Relaxed point defects in Sc6SeO12 (R-3)

Each is one defect in a periodic cell, named by the atoms that it adds and removes. Nearby atoms may have rearranged, and its site needn't be the most stable one. Unless it was free, the lattice is the bulk crystal's, which may come from another functional.

O in place of one Se atom (O73Sc36Se5, charge -8), loosely relaxed in r2SCAN:
114
Lattice="0 -10.4975 -2.9041 -9.0911 -5.2488 2.9041 -9.0911 0 -8.7122" pbc="T T T"
O -8.261 -7.002 -9.352
O -15.401 -12.9 -9.216
O -12.555 -11.751 -9.076
Sc -10.291 -6.844 -8.982
Sc -14.415 -11.093 -8.904
Sc -9.854 -3.041 -8.88
Se -13.557 -7.825 -8.719
Sc -7.699 -8.843 -8.584
Sc -11.188 -10.251 -8.549
O -10.169 -12.005 -8.173
O -9.827 -8.754 -8.218
O -7.322 -10.768 -8.135
O -17.139 -14.534 -7.958
O -11.758 -2.847 -8.023
O -12.825 -9.133 -7.751
O -15.064 -7.929 -7.799
O -6.07 -7.563 -7.701
O -8.545 -1.83 -7.687
O -12.818 -6.593 -7.623
O -16.141 -5.775 -6.875
O -14.984 -14.517 -6.789
O -14.207 -11.18 -6.84
O -10.072 -6.473 -6.828
O -7.614 -5.578 -6.826
O -11.737 -13.622 -6.749
O -9.66 -3.923 -6.723
O -17.081 -8.982 -6.484
O -7.978 -8.978 -6.419
O -8.345 -12.294 -6.35
O -10.968 -10.321 -6.333
O -12.87 -4.395 -6.278
O -6.358 -2.397 -6.257
Sc -16.05 -10.712 -6.152
Sc -7.009 -10.825 -6.056
Sc -9.921 -8.546 -6.081
Sc -5.906 -4.301 -6.069
Sc -10.4 -12.248 -6.041
Sc -15.004 -4.404 -5.982
Sc -11.503 -2.976 -5.902
Se -9.091 -5.326 -5.808
Se -13.642 -13.125 -5.73
Sc -12.931 -9.895 -5.665
Sc -15.869 -7.46 -5.664
Sc -8.298 -2.077 -5.731
Sc -3.763 -9.826 -5.583
Sc -6.69 -7.551 -5.631
Sc -12.325 -6.229 -5.527
O -5.72 -9.375 -5.306
O -5.313 -6.101 -5.262
O -14.844 -9.319 -5.205
O -11.746 -8.112 -5.227
O -14.308 -6.239 -5.156
O -8.555 -6.755 -4.855
O -13.176 -14.589 -4.79
O -12.622 -11.955 -4.782
O -10.523 -5.163 -4.772
O -8.075 -4.163 -4.837
O -7.565 -10.778 -3.953
O -9.586 -9.022 -3.954
O -10.095 -11.671 -3.915
O -5.578 -3.78 -3.872
O -5.158 -1.181 -3.9
O -3.87 -9.578 -3.584
O -6.386 -7.596 -3.558
O -12.957 -9.601 -3.542
O -3.487 -6.405 -3.416
O -12.495 -6.348 -3.394
Sc -5.916 -9.512 -3.094
Sc -11.502 -8.251 -3.067
Sc -14.462 -5.865 -3.111
Sc -5.361 -5.865 -3.118
Sc -9.802 -13.72 -3.039
Se -9.085 -10.501 -3.011
Sc -2.462 -8.267 -2.962
Se -4.612 -2.586 -2.894
Sc -6.625 -12.81 -2.652
Sc -3.141 -11.4 -2.691
Sc -11.193 -4.922 -2.678
Sc -2.181 -4.935 -2.725
Sc -7.741 -3.589 -2.669
Sc -12.315 -11.4 -2.645
Sc -8.271 -7.239 -2.634
O -1.102 -6.693 -2.401
O -7.218 -5.487 -2.366
O -11.693 -13.31 -2.314
O -5.296 -11.337 -2.341
O -10.213 -6.812 -2.334
O -9.755 -3.544 -2.233
O -8.498 -12.292 -1.958
O -10.984 -10.058 -1.902
O -7.686 -9.035 -1.897
O -4.07 -4.034 -1.918
O -6.114 -2.347 -1.926
O -3.752 -1.405 -1.912
O -2.136 -9.962 -1.776
O -5.115 -9.071 -1.1
O -12.23 -8.039 -0.955
O -2.993 -7.668 -0.978
O -5.154 -6.429 -0.96
O -1.387 -1.354 -1.018
O -9.676 -14.216 -0.83
O -11.001 -5.013 -0.558
O -1.859 -4.972 -0.553
O -7.899 -3.791 -0.553
O -8.397 -6.865 -0.474
Sc -10.464 -6.916 -0.083
Sc -6.912 -5.54 -0.106
O -9.058 -15.231 -0.013
Sc -8.277 -12.491 0.069
Sc -7.824 -8.769 0.128
Sc -3.694 -4.567 0.287
O -7.291 -10.693 0.387
O -9.851 -8.806 0.425
O -5.583 -4.033 0.52

O in place of one Se atom (O73Sc36Se5, charge +3, atomic moments summing to 4.3 μB), loosely relaxed in r2SCAN:
114
Lattice="0 -10.4975 -2.9041 -9.0911 -5.2488 2.9041 -9.0911 0 -8.7122" pbc="T T T"
O -8.304 -7.095 -9.323
O -12.506 -11.659 -9.242
Sc -14.432 -11.135 -8.876
Sc -10.407 -6.961 -8.94
Sc -9.912 -3.343 -8.944
Sc -11.231 -10.191 -8.475
Sc -7.702 -8.843 -8.404
O -10.186 -11.989 -8.152
O -16.299 -10.715 -8.116
O -7.142 -10.74 -8.085
O -9.814 -8.778 -8.126
O -11.888 -2.9 -8.122
O -16.936 -14.819 -7.77
O -12.609 -6.768 -7.761
O -8.61 -1.361 -7.786
O -13.171 -9.336 -7.75
O -6.013 -7.569 -7.704
O -15.125 -7.535 -7.727
O -14.65 -14.247 -6.783
O -12.132 -13.45 -6.791
O -14.105 -11.673 -6.769
O -10.106 -6.36 -6.806
O -7.595 -5.576 -6.798
O -9.537 -3.737 -6.807
O -16.594 -5.71 -6.652
O -12.815 -4.343 -6.486
O -8.329 -12.237 -6.361
O -10.98 -10.27 -6.376
O -6.42 -2.375 -6.419
O -17.051 -8.953 -6.347
O -7.89 -8.99 -6.325
Sc -10.436 -12.166 -6.004
Sc -6.926 -10.867 -5.968
Sc -16.066 -10.843 -6.017
Sc -9.856 -8.509 -6.014
Sc -14.883 -4.279 -6.024
Sc -5.886 -4.294 -6.032
Sc -11.442 -2.942 -5.93
Se -13.629 -13.119 -5.803
Se -9.075 -5.228 -5.828
Sc -3.728 -9.895 -5.698
Sc -12.846 -9.889 -5.598
Sc -15.66 -7.606 -5.606
Sc -6.677 -7.495 -5.573
Sc -12.218 -6.204 -5.629
O -17.598 -5.379 -5.64
Sc -8.252 -1.985 -5.533
O -11.726 -8.098 -5.259
O -14.293 -6.106 -5.27
O -14.774 -9.432 -5.247
O -5.299 -6.097 -5.241
O -5.634 -9.39 -5.149
O -10.568 -4.887 -4.858
O -13.148 -14.599 -4.847
O -12.586 -12.001 -4.846
O -8.627 -6.675 -4.837
O -8.045 -4.103 -4.847
O -10.129 -11.629 -3.878
O -7.622 -10.819 -3.871
O -9.562 -9.038 -3.899
O -5.575 -3.736 -3.897
O -4.982 -1.166 -3.867
O -12.893 -9.616 -3.497
O -3.961 -9.53 -3.519
O -6.455 -7.623 -3.481
O -12.462 -6.35 -3.503
O -3.398 -6.313 -3.522
Sc -9.91 -13.733 -3.17
Sc -2.416 -8.123 -3.191
Sc -11.512 -8.2 -3.134
Sc -14.381 -5.861 -3.141
Sc -5.324 -5.868 -3.142
Sc -6.043 -9.537 -3.013
Se -9.121 -10.474 -2.916
Se -4.56 -2.644 -2.909
Sc -6.696 -12.822 -2.668
Sc -12.305 -11.431 -2.723
Sc -8.322 -7.231 -2.71
Sc -11.194 -4.941 -2.718
Sc -2.129 -4.916 -2.717
Sc -7.755 -3.57 -2.697
Sc -3.338 -11.411 -2.638
O -11.806 -13.365 -2.394
O -9.836 -3.5 -2.366
O -5.365 -11.343 -2.285
O -10.238 -6.785 -2.339
O -1.158 -6.724 -2.314
O -7.197 -5.471 -2.341
O -1.949 -9.883 -1.964
O -8.618 -11.914 -1.906
O -10.597 -10.148 -1.945
O -8.078 -9.344 -1.935
O -4.103 -4.093 -1.937
O -6.045 -2.297 -1.925
O -3.585 -1.465 -1.876
O -9.517 -13.879 -1.052
O -5.603 -9.003 -0.955
O -12.142 -8.186 -0.952
O -3.066 -8.17 -1.015
O -5.016 -6.423 -0.988
O -1.552 -1.39 -0.931
O -8.352 -6.985 -0.557
O -10.94 -5.048 -0.561
O -1.914 -5.037 -0.568
O -7.968 -3.721 -0.59
O -6.443 -12.903 -0.547
Sc -6.99 -5.553 -0.29
Sc -10.413 -6.976 -0.244
Se -4.569 -7.887 0.001
Sc -3.833 -4.748 0.114
Sc -8.318 -12.482 0.201
Sc -7.743 -8.809 0.229
O -9.805 -8.785 0.56
O -5.725 -4.186 0.59

O in place of one Se atom (O73Sc36Se5, charge +1, atomic moments summing to 2.5 μB), loosely relaxed in r2SCAN:
114
Lattice="0 -10.4975 -2.9041 -9.0911 -5.2488 2.9041 -9.0911 0 -8.7122" pbc="T T T"
O -8.314 -7.091 -9.332
O -12.513 -11.614 -9.243
Sc -9.938 -3.261 -8.969
Sc -14.434 -11.119 -8.908
Sc -10.435 -6.946 -8.947
Sc -11.243 -10.178 -8.463
Sc -7.74 -8.838 -8.41
O -10.21 -11.997 -8.154
O -16.305 -10.711 -8.129
O -7.183 -10.739 -8.105
O -9.843 -8.748 -8.116
O -11.787 -2.861 -8.113
O -16.93 -14.82 -7.769
O -8.597 -1.376 -7.781
O -13.176 -9.316 -7.727
O -6.038 -7.56 -7.717
O -15.133 -7.53 -7.731
O -12.614 -6.742 -7.75
O -14.665 -14.255 -6.778
O -12.147 -13.442 -6.792
O -14.118 -11.673 -6.777
O -10.121 -6.349 -6.808
O -7.609 -5.57 -6.805
O -9.523 -3.732 -6.798
O -16.59 -5.717 -6.652
O -8.343 -12.256 -6.37
O -10.981 -10.272 -6.36
O -17.059 -8.955 -6.364
O -7.954 -8.98 -6.36
O -12.855 -4.388 -6.38
O -6.444 -2.403 -6.394
Sc -10.445 -12.178 -6.025
Sc -16.08 -10.839 -6.028
Sc -6.952 -10.835 -5.99
Sc -9.882 -8.482 -6.016
Sc -14.872 -4.294 -6.002
Sc -5.9 -4.316 -6.018
Sc -11.489 -2.938 -6.022
Se -13.639 -13.122 -5.804
Se -9.085 -5.233 -5.822
Sc -12.851 -9.892 -5.588
Sc -3.768 -9.876 -5.6
Sc -15.678 -7.627 -5.597
Sc -6.671 -7.554 -5.587
Sc -12.265 -6.198 -5.599
O -17.588 -5.385 -5.638
Sc -8.285 -2.014 -5.528
O -14.782 -9.443 -5.237
O -5.699 -9.401 -5.244
O -11.75 -8.106 -5.241
O -14.341 -6.142 -5.228
O -5.302 -6.121 -5.243
O -10.573 -4.896 -4.852
O -13.17 -14.581 -4.837
O -12.605 -11.992 -4.837
O -8.633 -6.694 -4.846
O -8.045 -4.122 -4.832
O -10.112 -11.633 -3.883
O -7.611 -10.813 -3.879
O -9.563 -9.037 -3.897
O -5.575 -3.755 -3.886
O -5.011 -1.181 -3.875
O -12.902 -9.62 -3.483
O -3.841 -9.598 -3.498
O -6.441 -7.642 -3.485
O -12.485 -6.352 -3.478
O -3.402 -6.332 -3.508
Sc -9.918 -13.748 -3.176
Sc -2.411 -8.175 -3.164
Sc -5.892 -9.55 -3.117
Sc -11.517 -8.201 -3.128
Sc -14.412 -5.877 -3.12
Sc -5.325 -5.878 -3.14
Se -9.102 -10.474 -2.918
Se -4.557 -2.638 -2.905
Sc -6.683 -12.818 -2.665
Sc -12.299 -11.434 -2.709
Sc -3.224 -11.405 -2.658
Sc -8.315 -7.254 -2.714
Sc -11.223 -4.928 -2.708
Sc -2.138 -4.924 -2.705
Sc -7.751 -3.57 -2.692
O -11.789 -13.351 -2.381
O -10.233 -6.777 -2.362
O -9.838 -3.504 -2.367
O -5.325 -11.365 -2.308
O -1.156 -6.724 -2.312
O -7.197 -5.479 -2.346
O -8.604 -11.914 -1.907
O -10.594 -10.163 -1.947
O -1.785 -9.923 -1.889
O -8.084 -9.344 -1.931
O -4.092 -4.08 -1.922
O -6.044 -2.305 -1.916
O -3.544 -1.487 -1.908
O -9.51 -13.888 -1.053
O -5.58 -8.997 -0.971
O -12.15 -8.199 -0.976
O -3.059 -8.18 -0.995
O -5.018 -6.423 -0.999
O -1.404 -1.27 -1.031
O -8.353 -6.974 -0.563
O -10.982 -5.03 -0.595
O -1.904 -5.018 -0.572
O -7.962 -3.728 -0.587
O -6.438 -12.906 -0.545
Sc -10.445 -6.951 -0.261
Sc -6.964 -5.561 -0.294
Se -4.561 -7.867 -0.001
Sc -8.32 -12.485 0.193
Sc -7.756 -8.804 0.218
Sc -3.766 -4.624 0.212
O -9.828 -8.769 0.538
O -5.713 -4.183 0.601

O in place of one Se atom (O73Sc36Se5, charge -1, atomic moments summing to 0.8 μB), loosely relaxed in r2SCAN:
114
Lattice="0 -10.4975 -2.9041 -9.0911 -5.2488 2.9041 -9.0911 0 -8.7122" pbc="T T T"
O -10.877 -9.952 -10.595
O -12.479 -11.614 -9.281
O -8.333 -6.981 -9.294
Sc -14.385 -11.115 -8.967
Sc -9.893 -3.155 -8.963
Sc -10.425 -6.904 -8.94
Se -13.634 -7.865 -8.709
Sc -11.228 -10.188 -8.481
Sc -7.761 -8.788 -8.471
O -7.251 -10.711 -8.178
O -10.237 -12.03 -8.13
O -16.232 -10.696 -8.149
O -9.844 -8.738 -8.142
O -11.786 -2.894 -8.089
O -17.072 -14.494 -7.865
O -13.149 -9.332 -7.745
O -15.111 -7.591 -7.734
O -6.042 -7.543 -7.723
O -12.625 -6.74 -7.712
O -8.664 -1.834 -7.708
O -14.697 -14.244 -6.782
O -12.16 -13.454 -6.782
O -14.086 -11.663 -6.778
O -10.116 -6.392 -6.783
O -16.383 -5.773 -6.807
O -7.601 -5.58 -6.773
O -9.583 -3.827 -6.763
O -8.354 -12.248 -6.37
O -10.978 -10.271 -6.362
O -17.034 -9.009 -6.411
O -7.957 -8.962 -6.389
O -12.897 -4.399 -6.359
O -6.434 -2.408 -6.353
Sc -10.448 -12.184 -6.024
Sc -16.046 -10.794 -6.027
Sc -6.973 -10.82 -6.031
Sc -9.89 -8.489 -6.021
Sc -14.972 -4.315 -6.04
Sc -5.888 -4.315 -6.025
Sc -11.53 -2.952 -6.022
Se -13.647 -13.123 -5.803
Se -9.099 -5.264 -5.794
Sc -12.852 -9.883 -5.579
Sc -3.76 -9.861 -5.592
Sc -15.805 -7.54 -5.594
Sc -6.682 -7.545 -5.584
Sc -12.31 -6.201 -5.569
Sc -8.306 -2.034 -5.569
O -5.696 -9.393 -5.26
O -14.771 -9.403 -5.221
O -11.749 -8.105 -5.22
O -14.366 -6.136 -5.194
O -5.291 -6.132 -5.238
O -13.184 -14.581 -4.828
O -12.606 -12.004 -4.816
O -8.626 -6.712 -4.819
O -10.588 -4.954 -4.807
O -8.075 -4.129 -4.813
O -10.11 -11.63 -3.897
O -7.601 -10.805 -3.904
O -9.559 -9.04 -3.895
O -5.596 -3.772 -3.891
O -5.079 -1.19 -3.925
O -12.883 -9.634 -3.467
O -3.818 -9.6 -3.512
O -6.441 -7.645 -3.478
O -3.417 -6.342 -3.479
O -12.503 -6.361 -3.447
Sc -9.869 -13.743 -3.164
Sc -5.873 -9.558 -3.131
Sc -11.501 -8.199 -3.09
Sc -2.414 -8.192 -3.089
Sc -14.438 -5.873 -3.114
Sc -5.338 -5.871 -3.12
Se -9.088 -10.485 -2.92
Se -4.582 -2.623 -2.921
Sc -3.078 -11.448 -2.763
Sc -6.65 -12.784 -2.697
Sc -12.283 -11.446 -2.68
Sc -8.314 -7.248 -2.666
Sc -11.218 -4.958 -2.676
Sc -2.148 -4.915 -2.687
Sc -7.745 -3.572 -2.688
O -5.284 -11.359 -2.352
O -11.681 -13.346 -2.298
O -10.232 -6.779 -2.327
O -1.138 -6.735 -2.334
O -7.207 -5.476 -2.34
O -9.845 -3.501 -2.333
O -6.086 -2.309 -1.951
O -3.645 -1.456 -1.96
O -8.616 -11.923 -1.941
O -10.59 -10.172 -1.948
O -8.063 -9.358 -1.936
O -4.114 -4.065 -1.928
O -5.545 -8.994 -0.999
O -12.164 -8.191 -0.966
O -3.065 -8.129 -0.978
O -5.025 -6.407 -0.971
O -1.301 -1.341 -0.996
O -9.408 -14.094 -0.863
O -6.414 -12.873 -0.589
O -8.336 -6.979 -0.556
O -10.977 -5.017 -0.567
O -1.921 -5.02 -0.593
O -7.953 -3.73 -0.555
Sc -6.941 -5.566 -0.214
Sc -10.44 -6.939 -0.096
O -8.92 -15.131 -0.019
Sc -8.275 -12.375 0.193
Sc -7.743 -8.804 0.204
Sc -3.755 -4.622 0.22
O -9.799 -8.812 0.496
O -5.672 -4.113 0.55

O in place of one Se atom (O73Sc36Se5, charge -3, atomic moments summing to 0.9 μB), loosely relaxed in r2SCAN:
114
Lattice="0 -10.4975 -2.9041 -9.0911 -5.2488 2.9041 -9.0911 0 -8.7122" pbc="T T T"
O -10.905 -10.012 -10.585
O -8.319 -7.064 -9.352
O -12.536 -11.659 -9.218
Sc -14.43 -11.1 -8.967
Sc -10.427 -6.908 -8.933
Sc -9.838 -3.109 -8.904
Sc -11.258 -10.16 -8.639
Sc -7.774 -8.818 -8.465
O -16.29 -10.726 -8.184
O -7.234 -10.722 -8.186
O -10.212 -12.016 -8.149
O -9.85 -8.75 -8.146
O -11.763 -2.866 -8.068
O -16.938 -14.639 -7.873
O -13.2 -9.295 -7.732
O -6.043 -7.57 -7.728
O -15.167 -7.509 -7.726
O -12.682 -6.691 -7.671
O -8.53 -1.865 -7.665
O -14.65 -14.239 -6.788
O -12.144 -13.434 -6.783
O -14.112 -11.664 -6.781
O -10.126 -6.443 -6.764
O -7.624 -5.614 -6.795
O -16.56 -5.588 -6.664
O -9.632 -3.898 -6.742
O -8.352 -12.243 -6.368
O -10.992 -10.285 -6.356
O -17.02 -9.027 -6.438
O -7.972 -8.97 -6.397
O -12.853 -4.387 -6.335
O -6.336 -2.421 -6.302
Sc -16.076 -10.83 -6.082
Sc -10.426 -12.182 -6.039
Sc -6.981 -10.827 -6.045
Sc -9.922 -8.537 -6.043
Sc -14.875 -4.272 -6.005
Sc -5.891 -4.342 -6.026
Sc -11.505 -2.925 -6.002
Se -13.634 -13.116 -5.806
Se -9.11 -5.294 -5.791
O -17.59 -5.094 -5.806
Sc -8.303 -2.06 -5.676
Sc -12.863 -9.902 -5.606
Sc -3.778 -9.871 -5.619
Sc -6.689 -7.551 -5.591
Sc -12.303 -6.21 -5.56
Sc -15.803 -7.583 -5.539
O -5.709 -9.386 -5.282
O -14.798 -9.446 -5.215
O -11.775 -8.116 -5.229
O -14.379 -6.129 -5.202
O -5.298 -6.141 -5.239
O -13.176 -14.586 -4.843
O -12.622 -11.991 -4.825
O -8.601 -6.72 -4.806
O -10.578 -5.014 -4.767
O -8.064 -4.147 -4.835
O -7.602 -10.728 -3.951
O -10.087 -11.638 -3.866
O -9.597 -9.037 -3.917
O -5.578 -3.791 -3.879
O -5.081 -1.196 -3.92
O -3.828 -9.614 -3.552
O -12.888 -9.638 -3.48
O -6.431 -7.633 -3.483
O -3.4 -6.336 -3.491
O -12.501 -6.369 -3.442
Sc -9.908 -13.748 -3.051
Sc -5.853 -9.543 -3.147
Sc -2.313 -8.317 -3.078
Sc -11.509 -8.208 -3.09
Sc -14.422 -5.872 -3.105
Sc -5.31 -5.878 -3.117
Se -9.072 -10.451 -2.933
Se -4.579 -2.631 -2.912
Sc -6.635 -12.783 -2.693
Sc -12.279 -11.441 -2.667
Sc -3.003 -11.388 -2.741
Sc -8.308 -7.228 -2.663
Sc -11.195 -4.965 -2.657
Sc -2.132 -4.939 -2.662
Sc -7.779 -3.556 -2.687
O -11.825 -13.354 -2.409
O -9.843 -3.513 -2.358
O -5.305 -11.336 -2.337
O -10.226 -6.789 -2.347
O -1.158 -6.73 -2.285
O -7.2 -5.463 -2.328
O -8.074 -9.281 -1.969
O -3.642 -1.469 -1.965
O -8.485 -11.801 -1.95
O -10.571 -10.167 -1.939
O -4.099 -4.063 -1.906
O -6.086 -2.315 -1.944
O -9.585 -13.875 -1.059
O -5.577 -8.959 -0.986
O -12.17 -8.202 -0.972
O -5.052 -6.376 -0.97
O -1.283 -1.372 -1.029
O -3.094 -8.053 -0.931
O -6.417 -12.889 -0.588
O -10.982 -5.037 -0.565
O -1.901 -5.01 -0.556
O -7.95 -3.704 -0.566
O -8.344 -6.952 -0.531
Sc -6.963 -5.539 -0.244
Sc -10.467 -6.957 -0.07
Se -4.573 -7.821 0.022
Sc -8.371 -12.534 0.095
Sc -7.747 -8.817 0.19
Sc -3.727 -4.59 0.239
O -9.792 -8.828 0.495
O -5.674 -4.141 0.59

Sc in place of one O atom (O71Sc37Se6, charge +1), loosely relaxed in r2SCAN:
114
Lattice="0 -10.4975 -2.9041 -9.0911 -5.2488 2.9041 -9.0911 0 -8.7122" pbc="T T T"
Sc -9.736 -8.967 -10.226
O -12.638 -11.853 -9.2
O -8.39 -6.979 -9.171
Sc -9.86 -3.32 -8.964
Sc -14.447 -11.067 -8.905
Sc -10.456 -6.7 -8.639
Sc -7.4 -8.705 -8.509
Sc -11.455 -10.418 -8.351
O -10.125 -8.773 -8.274
O -10.216 -12.066 -8.185
O -7.205 -10.691 -8.182
O -11.702 -2.844 -8.159
O -16.313 -10.704 -8.102
O -12.44 -6.593 -7.755
O -8.532 -1.7 -7.799
O -16.87 -14.337 -7.66
O -13.224 -9.516 -7.743
O -15.037 -7.55 -7.736
O -5.927 -7.52 -7.664
O -12.084 -13.439 -6.77
O -9.579 -3.924 -6.849
O -14.573 -14.24 -6.728
O -14.107 -11.69 -6.748
O -10.04 -6.456 -6.661
O -7.571 -5.578 -6.749
O -7.993 -8.89 -6.484
O -8.356 -12.223 -6.402
O -16.998 -8.969 -6.438
O -12.919 -4.355 -6.367
O -6.387 -2.388 -6.369
O -10.962 -10.322 -6.328
Sc -7.017 -10.768 -6.057
Sc -10.409 -12.226 -5.99
Sc -16.067 -10.799 -5.996
Sc -9.926 -8.571 -6.049
Sc -5.888 -4.302 -5.994
Sc -14.989 -4.22 -5.976
Sc -11.474 -3.034 -6.036
Se -13.545 -13.104 -5.791
Se -9.054 -5.245 -5.756
Sc -3.845 -9.936 -5.667
Sc -12.871 -9.896 -5.622
Sc -15.662 -7.625 -5.59
Sc -6.688 -7.505 -5.578
Sc -12.306 -6.179 -5.643
Sc -8.268 -1.991 -5.6
O -5.771 -9.37 -5.296
O -11.797 -8.111 -5.294
O -14.783 -9.426 -5.209
O -14.409 -6.085 -5.244
O -5.293 -6.098 -5.224
O -13.109 -14.567 -4.825
O -12.543 -11.967 -4.846
O -10.568 -4.913 -4.823
O -8.066 -4.052 -4.845
O -8.549 -6.623 -4.741
O -9.62 -9.057 -3.961
O -10.134 -11.65 -3.855
O -7.655 -10.808 -3.92
O -5.601 -3.716 -3.882
O -5.026 -1.144 -3.891
O -3.938 -9.646 -3.601
O -12.91 -9.6 -3.49
O -6.414 -7.614 -3.462
O -12.484 -6.348 -3.497
O -3.392 -6.313 -3.501
Sc -2.605 -8.206 -3.371
Sc -5.993 -9.553 -3.151
Sc -11.525 -8.187 -3.167
Sc -9.929 -13.767 -3.057
Sc -14.396 -5.886 -3.135
Sc -5.353 -5.815 -3.107
Se -9.136 -10.464 -2.936
Se -4.578 -2.596 -2.902
Sc -6.717 -12.767 -2.699
Sc -12.311 -11.397 -2.741
Sc -8.293 -7.199 -2.693
Sc -11.206 -4.933 -2.691
Sc -2.234 -4.81 -2.748
Sc -7.761 -3.519 -2.682
Sc -3.366 -11.462 -2.64
O -11.891 -13.347 -2.474
O -10.237 -6.792 -2.35
O -7.24 -5.421 -2.368
O -5.358 -11.332 -2.321
O -9.827 -3.52 -2.32
O -10.625 -10.141 -1.957
O -8.132 -9.309 -1.992
O -1.307 -7.145 -2.049
O -8.639 -11.848 -1.892
O -4.114 -4.05 -1.94
O -6.062 -2.269 -1.925
O -3.552 -1.5 -1.927
O -2.317 -9.937 -1.7
O -1.013 -1.279 -1.064
O -9.76 -14.142 -0.978
O -5.776 -9.04 -1.019
O -12.163 -8.211 -0.983
O -5.104 -6.262 -1.015
O -1.919 -4.977 -0.685
O -6.479 -12.824 -0.603
O -8.327 -6.957 -0.568
O -10.992 -5.055 -0.553
O -7.982 -3.684 -0.557
Sc -10.438 -6.965 -0.285
Sc -6.952 -5.497 -0.278
Se -4.614 -7.874 -0.12
Sc -8.259 -12.323 0.135
Sc -7.717 -8.781 0.156
Sc -3.805 -4.623 0.22
O -9.807 -8.8 0.491
O -5.714 -4.083 0.601
O -7.555 -5.599 1.868
Se -9.007 -5.587 2.758

Sc in place of one O atom (O71Sc37Se6, charge +3), loosely relaxed in r2SCAN:
114
Lattice="0 -10.4975 -2.9041 -9.0911 -5.2488 2.9041 -9.0911 0 -8.7122" pbc="T T T"
O -10.913 -10.44 -10.419
Sc -9.751 -8.892 -10.363
O -12.621 -11.775 -9.142
Sc -14.458 -11.121 -8.912
Sc -9.837 -3.345 -8.912
Sc -10.841 -6.832 -8.701
Sc -11.359 -10.354 -8.425
Sc -7.471 -8.848 -8.416
O -9.769 -8.646 -8.344
O -7.172 -10.736 -8.184
O -10.194 -12.05 -8.138
O -11.686 -2.829 -8.127
O -16.353 -10.795 -8.01
O -6.013 -7.477 -7.762
O -8.491 -1.681 -7.774
O -13.183 -9.316 -7.742
O -15.133 -7.575 -7.721
O -12.69 -6.706 -7.728
O -16.914 -13.856 -7.492
O -7.626 -5.647 -6.857
O -12.064 -13.431 -6.759
O -14.065 -11.657 -6.789
O -10.139 -6.388 -6.782
O -9.531 -3.839 -6.795
O -14.531 -14.269 -6.747
O -8.303 -12.265 -6.415
O -10.9 -10.222 -6.399
O -16.978 -9.017 -6.364
O -7.934 -8.966 -6.404
O -12.875 -4.358 -6.378
O -6.368 -2.407 -6.373
Sc -10.375 -12.166 -6.005
Sc -15.922 -10.781 -5.951
Sc -6.942 -10.834 -6.014
Sc -9.832 -8.462 -6.017
Sc -5.858 -4.304 -5.976
Sc -14.9 -4.202 -5.986
Sc -11.454 -2.989 -5.996
Se -18.01 -5.607 -5.919
Se -13.543 -13.094 -5.814
Se -9.073 -5.259 -5.805
Sc -3.77 -9.899 -5.625
Sc -12.773 -9.834 -5.596
Sc -15.634 -7.617 -5.587
Sc -6.639 -7.543 -5.584
Sc -12.289 -6.163 -5.562
Sc -8.263 -2.067 -5.585
O -5.692 -9.387 -5.268
O -11.719 -8.069 -5.256
O -14.722 -9.434 -5.227
O -14.375 -6.08 -5.221
O -5.273 -6.105 -5.245
O -12.563 -11.924 -4.862
O -8.614 -6.71 -4.854
O -8 -4.155 -4.863
O -13.115 -14.518 -4.792
O -10.546 -4.913 -4.823
O -7.616 -10.741 -3.976
O -10.144 -11.546 -3.915
O -9.546 -8.964 -3.905
O -5.541 -3.734 -3.884
O -4.968 -1.155 -3.889
O -12.875 -9.553 -3.487
O -3.818 -9.612 -3.515
O -6.405 -7.617 -3.486
O -12.444 -6.319 -3.473
O -3.362 -6.207 -3.521
Sc -2.641 -8.051 -3.318
Sc -5.917 -9.542 -3.151
Sc -11.477 -8.15 -3.121
Sc -14.36 -5.895 -3.115
Sc -5.337 -5.828 -3.127
Sc -9.901 -13.697 -3.037
Se -9.085 -10.426 -2.981
Se -4.53 -2.6 -2.899
Sc -6.646 -12.795 -2.777
Sc -12.263 -11.355 -2.765
Sc -8.278 -7.237 -2.692
Sc -11.179 -4.885 -2.658
Sc -2.17 -4.792 -2.703
Sc -7.765 -3.563 -2.667
Sc -3.302 -11.455 -2.639
O -11.88 -13.292 -2.45
O -5.325 -11.322 -2.333
O -10.198 -6.741 -2.327
O -7.198 -5.457 -2.348
O -9.818 -3.462 -2.302
O -8.585 -11.903 -2.088
O -8.033 -9.367 -1.957
O -1.035 -6.895 -2
O -10.535 -10.144 -1.936
O -4.091 -4.047 -1.908
O -6.038 -2.272 -1.947
O -3.515 -1.493 -1.907
O -0.9 -1.26 -1.057
O -5.634 -9.025 -0.961
O -12.103 -8.212 -0.952
O -3.133 -8.119 -1.028
O -5.073 -6.437 -1.005
O -9.789 -13.939 -0.909
O -6.437 -12.841 -0.686
O -8.303 -7.009 -0.569
O -1.948 -4.987 -0.59
O -10.941 -5.015 -0.522
O -7.97 -3.733 -0.541
Sc -10.397 -6.932 -0.26
Sc -6.94 -5.555 -0.251
Sc -8.296 -12.301 -0.133
Se -4.615 -7.881 -0.027
Sc -7.726 -8.817 0.219
Sc -3.788 -4.509 0.229
O -9.783 -8.777 0.571
O -5.69 -4.118 0.569
O -7.444 -5.583 1.918
